Relaxed structures: Pm-3m SmRh(111) on Pnma SrCaGe(001)

2 cells of SmRh(111) on 1 of SrCaGe(001), with [10-1] along [010]; the film is strained by +0.4% and −4.8% in the plane and +2.7% along its normal. The learned potential PET-MAD placed the film on the substrate, for up to three pairs of terminations. DFT then relaxed up to 6 Å on each side of the interface, with the rest of the substrate held and the rest of the film rigid, and the same atoms of each slab alone.

The interface (10 Ca, 10 Ge, 12 Rh, 12 Sm and 10 Sr atoms), relaxed in r2SCAN+rVV10:
54
Lattice="4.9227 0 0 0 8.089 0 0 0 48" pbc="T T F"
Sr 3.694 3.718 7.331
Ca 1.225 7.097 8.148
Ge 1.229 1.967 8.165
Ca 3.692 1.132 9.632
Ge 3.687 6.144 9.767
Sr 1.23 3.943 10.564
Sr 1.232 7.968 11.836
Ge 3.692 2.159 12.522
Ca 3.692 5.239 12.812
Ca 1.231 2.85 14.165
Ge 1.231 5.931 14.456
Sr 3.692 0.174 15.121
Sr 3.692 4.219 16.415
Ge 1.231 1.886 17.08
Ca 1.231 6.894 17.37
Ca 3.692 1.195 18.723
Ge 3.692 6.203 19.014
Sr 1.231 3.87 19.678
Sr 1.231 7.915 20.973
Ge 3.692 2.159 21.638
Ca 3.692 5.239 21.928
Ca 1.231 2.85 23.281
Ge 1.231 5.931 23.571
Sr 3.691 0.172 24.28
Sr 3.688 4.1 25.441
Ge 1.221 1.904 26.206
Ca 1.228 7.04 26.375
Ge 3.695 6.157 27.73
Ca 3.667 1.019 28.217
Sr 1.216 4.264 28.461
Rh 1.205 1.899 30.082
Rh 3.627 5.966 30.126
Sm 1.175 7.279 30.622
Sm 3.662 3.245 30.903
Rh 3.649 0.533 31.848
Rh 1.195 4.634 31.94
Sm 1.195 1.816 32.896
Sm 3.649 5.988 32.938
Rh 3.655 3.226 33.881
Rh 1.189 7.262 33.906
Sm 3.655 0.527 34.944
Sm 1.191 4.543 34.909
Rh 1.192 1.842 36.056
Rh 3.654 5.886 36.056
Sm 3.654 3.192 36.985
Sm 1.192 7.237 36.985
Rh 3.651 0.503 38.049
Rh 1.19 4.548 38.049
Sm 1.192 1.858 38.962
Sm 3.653 5.902 38.962
Rh 3.65 3.197 39.861
Rh 1.188 7.241 39.861
Sm 3.648 0.557 40.912
Sm 1.187 4.601 40.912

The strained slab of Pm-3m SmRh(111) alone (12 Rh and 12 Sm atoms), relaxed in r2SCAN+rVV10:
24
Lattice="4.9227 0 0 0 8.089 0 0 0 24" pbc="T T F"
Rh 1.181 2.098 6.671
Rh 3.664 6.143 6.671
Sm 3.644 3.318 6.936
Sm 1.197 7.363 6.936
Rh 3.652 0.66 8.121
Rh 1.189 4.705 8.121
Sm 1.188 1.942 9.236
Sm 3.652 5.986 9.236
Rh 3.649 3.274 10.196
Rh 1.19 7.319 10.196
Sm 3.649 0.564 11.194
Sm 1.188 4.609 11.194
Rh 1.187 1.881 12.341
Rh 3.648 5.925 12.341
Sm 3.648 3.231 13.27
Sm 1.187 7.276 13.27
Rh 3.646 0.542 14.334
Rh 1.185 4.586 14.334
Sm 1.186 1.897 15.247
Sm 3.647 5.941 15.247
Rh 3.644 3.236 16.146
Rh 1.183 7.28 16.146
Sm 3.643 0.595 17.197
Sm 1.182 4.64 17.197

The interface (10 Ca, 10 Ge, 12 Rh, 12 Sm and 10 Sr atoms), relaxed in r2SCAN+rVV10:
54
Lattice="4.9227 0 0 0 8.089 0 0 0 48" pbc="T T F"
Sr 3.694 3.718 7.282
Ge 1.229 1.967 8.117
Ca 1.225 7.097 8.099
Ca 3.692 1.132 9.583
Ge 3.687 6.144 9.719
Sr 1.23 3.943 10.515
Sr 1.232 7.968 11.787
Ge 3.692 2.159 12.473
Ca 3.692 5.239 12.764
Ca 1.231 2.85 14.117
Ge 1.231 5.931 14.407
Sr 3.692 0.174 15.072
Sr 3.692 4.219 16.366
Ge 1.231 1.886 17.031
Ca 1.231 6.894 17.321
Ca 3.692 1.195 18.674
Ge 3.692 6.203 18.965
Sr 1.231 3.87 19.63
Sr 1.231 7.915 20.924
Ge 3.692 2.159 21.589
Ca 3.692 5.239 21.879
Ca 1.231 2.85 23.232
Ge 1.231 5.931 23.523
Sr 3.692 0.193 24.191
Sr 3.692 4.216 25.392
Ge 1.231 1.877 26.112
Ca 1.231 6.993 26.352
Ca 3.693 1.187 27.951
Ge 3.692 6.213 27.968
Sr 1.231 4.035 28.397
Sm 1.232 7.767 30.061
Sm 3.693 4.397 30.561
Rh 3.694 1.541 31.123
Rh 1.232 5.525 31.612
Sm 1.232 2.656 32.237
Sm 3.694 7.011 32.452
Rh 1.233 0.105 33.423
Rh 3.694 4.187 33.413
Sm 3.694 1.513 34.437
Sm 1.233 5.467 34.459
Rh 1.233 2.772 35.362
Rh 3.694 6.87 35.386
Sm 1.233 0.079 36.541
Sm 3.694 4.123 36.541
Rh 3.693 1.433 37.498
Rh 1.231 5.477 37.498
Sm 1.233 2.778 38.438
Sm 3.694 6.822 38.438
Rh 1.234 0.063 39.463
Rh 3.695 4.107 39.463
Sm 3.693 1.427 40.572
Sm 1.232 5.472 40.572
Rh 1.232 2.679 41.023
Rh 3.693 6.723 41.023

The strained slab of Pm-3m SmRh(111) alone (12 Rh and 12 Sm atoms), relaxed in r2SCAN+rVV10:
24
Lattice="4.9227 0 0 0 8.089 0 0 0 24" pbc="T T F"
Sm 1.236 0.15 6.536
Sm 3.697 4.194 6.536
Rh 3.697 1.552 7.63
Rh 1.236 5.597 7.63
Sm 1.236 2.873 8.559
Sm 3.697 6.918 8.559
Rh 1.236 0.176 9.509
Rh 3.697 4.22 9.509
Sm 3.698 1.514 10.61
Sm 1.236 5.559 10.61
Rh 1.236 2.847 11.568
Rh 3.698 6.891 11.568
Sm 1.237 0.123 12.711
Sm 3.698 4.168 12.711
Rh 3.697 1.477 13.669
Rh 1.235 5.522 13.669
Sm 1.237 2.822 14.608
Sm 3.698 6.867 14.608
Rh 1.238 0.107 15.634
Rh 3.699 4.152 15.634
Sm 3.697 1.472 16.742
Sm 1.236 5.516 16.742
Rh 1.236 2.723 17.193
Rh 3.697 6.767 17.193
